Relaxed surfaces of YMg7 (Cmcm)

Miller indices refer to the conventional cell with roughly a = 6.6 Å, b = 22.5 Å, c = 5.2 Å. A slab's termination, or an adsorbate's site, needn't be the most stable one. Unless it was free, the lattice is the bulk crystal's, which may come from another functional.

A (001) slab (28 Mg and 4 Y atoms), relaxed in RPBE:
32
Lattice="6.7583 0 0 3.3791 11.3709 0 0 0 23.1587" pbc="T T F"
Mg 1.803 1.063 7.54
Mg 4.955 1.063 7.54
Mg 6.758 9.534 7.541
Mg 5.045 6.674 7.63
Mg 8.472 6.674 7.63
Y 3.379 9.644 7.609
Mg 3.379 3.868 7.704
Mg 6.758 3.923 7.68
Y 6.758 1.691 10.2
Mg 6.758 7.59 10.239
Mg 5.171 10.364 10.248
Mg 8.346 10.364 10.248
Mg 3.379 1.897 10.272
Mg 1.646 4.71 10.299
Mg 5.113 4.71 10.299
Mg 3.379 7.523 10.256
Mg 1.792 1.007 12.91
Mg 4.967 1.007 12.91
Mg 3.379 3.781 12.92
Mg 6.758 3.848 12.903
Mg 5.025 6.66 12.86
Mg 8.492 6.66 12.86
Mg 6.758 9.473 12.887
Y 3.379 9.68 12.958
Mg 1.666 4.697 15.529
Mg 5.093 4.697 15.529
Mg 3.379 7.448 15.479
Mg 6.758 7.503 15.455
Y 6.758 1.726 15.55
Mg 3.379 1.837 15.618
Mg 5.182 10.308 15.619
Mg 8.335 10.308 15.619

A (001) slab with H added as an adsorbate (1 H, 28 Mg and 4 Y atoms), relaxed in RPBE with the first 16 atoms held:
33
Lattice="6.7583 0 0 3.3791 11.3709 0 0 0 23.1587" pbc="T T F"
Mg 1.803 1.063 6.29
Mg 4.955 1.063 6.29
Mg 6.758 9.534 6.291
Mg 6.758 3.923 6.43
Mg 5.045 6.674 6.38
Mg 8.472 6.674 6.38
Y 3.379 9.644 6.359
Mg 3.379 3.868 6.454
Y 6.758 1.691 8.95
Mg 3.379 1.897 9.022
Mg 1.646 4.71 9.049
Mg 5.113 4.71 9.049
Mg 3.379 7.523 9.006
Mg 6.758 7.59 8.989
Mg 5.171 10.364 8.998
Mg 8.346 10.364 8.998
Mg 5.04 6.681 11.603
Mg 8.491 6.668 11.603
Mg 6.76 9.473 11.647
Mg 1.804 1.008 11.667
Mg 4.988 1.016 11.679
Mg 3.377 3.805 11.685
Mg 6.782 3.871 11.665
Y 3.368 9.686 11.708
Mg 5.116 4.717 14.246
Mg 3.387 7.426 14.226
Mg 6.779 7.494 14.219
Y 6.832 1.781 14.326
Mg 1.665 4.71 14.298
Mg 3.411 1.831 14.434
Mg 5.19 10.289 14.359
Mg 8.347 10.327 14.384
H 1.776 2.839 15.168

A (001) slab with H added as an adsorbate (1 H, 28 Mg and 4 Y atoms), relaxed in RPBE with the first 16 atoms held:
33
Lattice="6.7583 0 0 3.3791 11.3709 0 0 0 23.1587" pbc="T T F"
Mg 1.803 1.063 6.29
Mg 4.955 1.063 6.29
Mg 6.758 9.534 6.291
Mg 6.758 3.923 6.43
Mg 5.045 6.674 6.38
Mg 8.472 6.674 6.38
Y 3.379 9.644 6.359
Mg 3.379 3.868 6.454
Y 6.758 1.691 8.95
Mg 3.379 1.897 9.022
Mg 1.646 4.71 9.049
Mg 5.113 4.71 9.049
Mg 3.379 7.523 9.006
Mg 6.758 7.59 8.989
Mg 5.171 10.364 8.998
Mg 8.346 10.364 8.998
Mg 4.953 1.001 11.616
Mg 8.475 6.646 11.632
Mg 5.021 6.665 11.631
Mg 1.78 0.985 11.669
Mg 3.388 3.788 11.699
Mg 6.762 3.849 11.667
Mg 6.727 9.466 11.664
Y 3.326 9.675 11.689
Mg 3.363 7.424 14.233
Y 6.689 1.671 14.283
Mg 1.649 4.675 14.324
Mg 5.099 4.711 14.288
Mg 6.756 7.496 14.252
Mg 5.117 10.262 14.338
Mg 3.337 1.847 14.416
Mg 8.333 10.299 14.367
H 4.932 0.808 15.227
